Relaxed structures from a DFT study of an adatom of Au on free-standing monolayer GaSe

They can include metastable forms and reference structures, such as a clean host or a free molecule. Learned potentials proposed many of the starting structures, and made any amorphous part.

A slab (AuGa72Se72, net moment 1 μB), relaxed in rev-vdW-DF2:
145
Lattice="22.7553 0 0 -11.3777 19.7067 0 0 0 21" pbc="T T F"
Se 0.003 2.194 7.161
Se 3.795 2.2 7.153
Se 7.587 2.191 7.158
Se 11.38 2.191 7.157
Se 15.173 2.191 7.158
Se 18.966 2.2 7.153
Se -1.893 5.477 7.162
Se 1.898 5.477 7.163
Se 5.691 5.477 7.158
Se 9.484 5.476 7.157
Se 13.277 5.476 7.157
Se 17.069 5.477 7.158
Se -3.789 8.761 7.162
Se 0.003 8.761 7.162
Se 3.794 8.761 7.162
Se 7.586 8.76 7.158
Se 11.38 8.761 7.158
Se 15.174 8.76 7.158
Se -5.685 12.045 7.163
Se -1.893 12.044 7.162
Se 1.898 12.044 7.162
Se 5.69 12.045 7.163
Se 9.476 12.041 7.153
Se 13.284 12.041 7.154
Se -7.58 15.328 7.161
Se -3.79 15.328 7.163
Se 0.002 15.328 7.162
Se 3.794 15.328 7.162
Se 7.585 15.328 7.162
Se 11.38 15.324 7.167
Se -9.474 18.616 7.167
Se -5.679 18.609 7.153
Se -1.893 18.613 7.158
Se 1.898 18.613 7.158
Se 5.684 18.609 7.153
Se 9.48 18.616 7.166
Ga 0.003 0.004 8.333
Ga 3.809 0.01 8.335
Ga 7.59 0.001 8.338
Ga 11.38 0.002 8.338
Ga 15.171 0.001 8.337
Ga 18.951 0.009 8.335
Ga -1.896 3.288 8.341
Ga 1.901 3.288 8.341
Ga 5.692 3.288 8.337
Ga 9.484 3.286 8.336
Ga 13.276 3.286 8.336
Ga 17.068 3.288 8.337
Ga -3.791 6.571 8.34
Ga 0.003 6.572 8.342
Ga 3.796 6.571 8.34
Ga 7.588 6.57 8.338
Ga 11.38 6.57 8.336
Ga 15.172 6.57 8.338
Ga -5.687 9.854 8.34
Ga -1.893 9.855 8.341
Ga 1.898 9.855 8.341
Ga 5.692 9.854 8.34
Ga 9.483 9.854 8.337
Ga 13.278 9.853 8.338
Ga -7.582 13.137 8.341
Ga -3.789 13.139 8.342
Ga 0.002 13.139 8.341
Ga 3.794 13.139 8.341
Ga 7.588 13.137 8.341
Ga 11.38 13.123 8.336
Ga -9.476 16.423 8.334
Ga -5.684 16.425 8.341
Ga -1.893 16.425 8.34
Ga 1.898 16.425 8.34
Ga 5.689 16.425 8.341
Ga 9.482 16.423 8.333
Ga 0.003 0.013 10.793
Ga 3.81 0.01 10.801
Ga 7.591 0.002 10.796
Ga 11.38 0.002 10.796
Ga 15.169 0.002 10.795
Ga 18.95 0.01 10.8
Ga -1.897 3.286 10.8
Ga 1.902 3.286 10.8
Ga 5.693 3.289 10.796
Ga 9.485 3.287 10.794
Ga 13.275 3.287 10.794
Ga 17.067 3.29 10.795
Ga -3.791 6.571 10.798
Ga 0.002 6.571 10.799
Ga 3.796 6.571 10.798
Ga 7.588 6.57 10.796
Ga 11.38 6.569 10.794
Ga 15.173 6.571 10.796
Ga -5.687 9.854 10.798
Ga -1.894 9.855 10.799
Ga 1.899 9.855 10.799
Ga 5.692 9.854 10.798
Ga 9.482 9.852 10.796
Ga 13.278 9.852 10.796
Ga -7.584 13.137 10.8
Ga -3.79 13.139 10.799
Ga 0.002 13.139 10.799
Ga 3.794 13.139 10.799
Ga 7.589 13.136 10.8
Ga 11.38 13.123 10.801
Ga -9.469 16.419 10.793
Ga -5.685 16.427 10.8
Ga -1.893 16.425 10.798
Ga 1.898 16.425 10.798
Ga 5.689 16.427 10.799
Ga 9.475 16.418 10.793
Se 0.002 2.192 11.981
Se 3.801 2.199 11.981
Se 7.589 2.192 11.973
Se 11.38 2.192 11.974
Se 15.171 2.192 11.973
Se 18.959 2.199 11.98
Se -1.894 5.476 11.977
Se 1.899 5.476 11.977
Se 5.693 5.478 11.976
Se 9.485 5.475 11.974
Se 13.276 5.475 11.974
Se 17.067 5.478 11.976
Se -3.79 8.76 11.977
Se 0.003 8.76 11.979
Se 3.795 8.76 11.977
Se 7.587 8.758 11.976
Se 11.38 8.759 11.973
Se 15.173 8.757 11.976
Se -5.687 12.044 11.977
Se -1.894 12.045 11.979
Se 1.898 12.045 11.979
Se 5.691 12.044 11.977
Se 9.48 12.035 11.981
Se 13.28 12.036 11.98
Se -7.582 15.329 11.982
Se -3.79 15.33 11.977
Se 0.003 15.329 11.977
Se 3.795 15.33 11.977
Se 7.587 15.329 11.981
Se 11.38 15.35 11.993
Se -9.496 18.604 11.991
Se -5.677 18.615 11.981
Se -1.891 18.615 11.976
Se 1.896 18.615 11.976
Se 5.682 18.615 11.98
Se 9.502 18.603 11.992
Au 11.371 17.517 13.847

A slab (AuGa72Se72, charge -1), relaxed in rev-vdW-DF2:
145
Lattice="22.7553 0 0 -11.3777 19.7067 0 0 0 21" pbc="T T F"
Se 3.783 2.203 7.036
Se 7.579 2.187 7.044
Se 11.377 2.188 7.038
Se 15.176 2.186 7.043
Se 18.972 2.205 7.032
Se 5.685 5.475 7.046
Se 9.479 5.475 7.039
Se 13.275 5.475 7.038
Se 17.069 5.476 7.045
Se 7.582 8.761 7.046
Se 11.377 8.765 7.044
Se 15.173 8.761 7.045
Se 9.465 12.044 7.035
Se 13.29 12.045 7.035
Se -5.683 18.597 7.036
Se -1.898 18.608 7.045
Se 1.896 18.608 7.045
Se 5.68 18.596 7.032
Se -0.001 2.164 7.105
Se -1.892 5.469 7.062
Se 1.891 5.468 7.062
Se -3.79 8.76 7.054
Se 0 8.759 7.058
Se 3.79 8.76 7.055
Se -5.692 12.05 7.062
Se -1.896 12.043 7.057
Se 1.896 12.043 7.058
Se 5.691 12.05 7.062
Se -7.608 15.34 7.104
Se -3.8 15.326 7.062
Se 0 15.325 7.054
Se 3.799 15.326 7.062
Se 7.607 15.341 7.105
Se 11.377 15.336 7.123
Se -9.49 18.608 7.123
Se 9.486 18.609 7.123
Ga 1.9 3.277 8.25
Ga 5.676 3.281 8.222
Ga 9.478 3.283 8.216
Ga 13.277 3.283 8.215
Ga 17.079 3.281 8.22
Ga 20.853 3.277 8.249
Ga -3.792 6.566 8.23
Ga 0 6.568 8.239
Ga 3.791 6.566 8.231
Ga 7.582 6.57 8.222
Ga 11.377 6.572 8.216
Ga 15.172 6.571 8.221
Ga -5.691 9.856 8.23
Ga -1.896 9.854 8.235
Ga 1.895 9.854 8.236
Ga 5.69 9.856 8.231
Ga 9.478 9.866 8.222
Ga 13.276 9.866 8.221
Ga -3.794 13.139 8.239
Ga 0 13.137 8.235
Ga 3.793 13.139 8.239
Ga 7.594 13.138 8.25
Ga 15.161 13.138 8.249
Ga -5.694 16.43 8.249
Ga -1.9 16.423 8.23
Ga 1.899 16.423 8.23
Ga 5.692 16.431 8.249
Ga -3.803 19.698 8.222
Ga -0.001 19.704 8.221
Ga 3.802 19.698 8.22
Ga 3.818 0.015 8.257
Ga 18.932 0.018 8.257
Ga 11.377 13.108 8.257
Ga 9.495 16.433 8.325
Ga 13.259 16.431 8.325
Ga 11.375 19.689 8.325
Ga 1.902 3.275 10.709
Ga 5.676 3.279 10.681
Ga 9.479 3.283 10.673
Ga 13.276 3.283 10.673
Ga 17.079 3.278 10.679
Ga 20.851 3.275 10.708
Ga 0 6.566 10.697
Ga 3.793 6.566 10.689
Ga 7.582 6.571 10.68
Ga 11.377 6.571 10.673
Ga 15.173 6.571 10.679
Ga 18.961 6.566 10.688
Ga -1.897 9.853 10.693
Ga 1.896 9.853 10.694
Ga 5.691 9.854 10.689
Ga 9.48 9.867 10.68
Ga 13.275 9.866 10.68
Ga 17.064 9.854 10.688
Ga -3.795 13.139 10.697
Ga 0 13.138 10.693
Ga 3.794 13.139 10.697
Ga 7.596 13.138 10.709
Ga 15.159 13.137 10.708
Ga 11.379 13.187 10.721
Ga -5.694 16.432 10.709
Ga -1.898 16.424 10.688
Ga 1.898 16.425 10.688
Ga 5.693 16.434 10.709
Ga -7.627 19.682 10.722
Ga -3.803 19.699 10.68
Ga 0 19.703 10.679
Ga 3.805 19.699 10.679
Ga 7.633 19.679 10.722
Ga 9.505 16.437 10.799
Ga 13.251 16.435 10.798
Ga 11.377 19.679 10.799
Se 7.585 2.19 11.849
Se 15.17 2.19 11.847
Se 11.378 8.758 11.849
Se -0.001 2.206 11.903
Se 3.805 2.198 11.88
Se 11.378 2.192 11.85
Se 18.949 2.199 11.879
Se -1.9 5.478 11.872
Se 1.899 5.478 11.873
Se 5.692 5.474 11.859
Se 9.483 5.473 11.851
Se 13.272 5.473 11.85
Se 17.062 5.474 11.857
Se -3.794 8.758 11.865
Se 0 8.761 11.872
Se 3.794 8.758 11.866
Se 7.587 8.755 11.858
Se 15.168 8.755 11.858
Se -5.687 12.038 11.872
Se -1.895 12.042 11.871
Se 1.894 12.042 11.872
Se 5.687 12.038 11.873
Se 9.48 12.028 11.88
Se 13.276 12.027 11.88
Se -7.57 15.319 11.903
Se -3.787 15.328 11.872
Se 0 15.329 11.865
Se 3.787 15.329 11.872
Se 7.57 15.32 11.903
Se -5.674 18.618 11.88
Se -1.894 18.615 11.858
Se 1.894 18.616 11.857
Se 5.675 18.619 11.879
Se 11.378 15.337 12.018
Se -9.489 18.607 12.017
Se 9.496 18.604 12.027
Au 11.361 17.526 13.968
